Relaxed surfaces of ErPt2 (Fd-3m)

Miller indices refer to the conventional cell with roughly a = 7.6 Å. A slab's termination, or an adsorbate's site, needn't be the most stable one. Unless it was free, the lattice is the bulk crystal's, which may come from another functional.

A (210) slab (14 Er and 28 Pt atoms), relaxed in r2SCAN with the first 15 atoms held:
42
Lattice="7.5995 0 0 -3.7998 8.4965 0 0 0 26.7503" pbc="T T F"
Pt 1.9 1.699 11.463
Pt 0 5.948 11.463
Er 2.85 4.673 11.888
Pt 0 3.399 12.313
Pt 1.9 7.647 12.313
Er 4.75 2.124 12.738
Pt 0 0.85 13.163
Pt -1.9 5.098 13.163
Er -0.95 8.072 13.588
Pt 1.9 2.549 14.012
Pt 3.8 6.797 14.012
Er 0.95 5.523 14.437
Pt 5.7 0 14.862
Pt 3.8 4.248 14.862
Er -0.95 2.974 15.287
Er 4.532 0.546 7.913
Pt 6.198 3.086 8.279
Er -1.261 6.083 8.445
Pt 3.511 7.851 8.466
Pt 1.902 0.62 8.909
Er 1.142 3.662 9.198
Pt 3.599 5.283 9.234
Pt 1.296 6.601 9.214
Pt 3.797 2.596 9.729
Er 6.667 1.289 10.312
Pt 5.666 4.266 10.629
Pt 3.865 0.06 10.672
Er -2.833 7.246 11.103
Pt -1.829 5.939 15.634
Pt 3.761 1.681 15.657
Er 0.882 0.318 16.081
Pt 1.868 3.417 16.494
Pt -0.074 7.682 16.588
Pt 0.023 5.117 17.362
Er 2.537 6.487 17.356
Pt 5.504 1.037 17.566
Er 4.875 3.938 17.893
Pt -0.062 2.58 18.07
Pt -2.119 6.673 18.138
Er 2.885 1.238 18.524
Pt 0.1 0.078 18.741
Pt 2.354 4.011 18.967
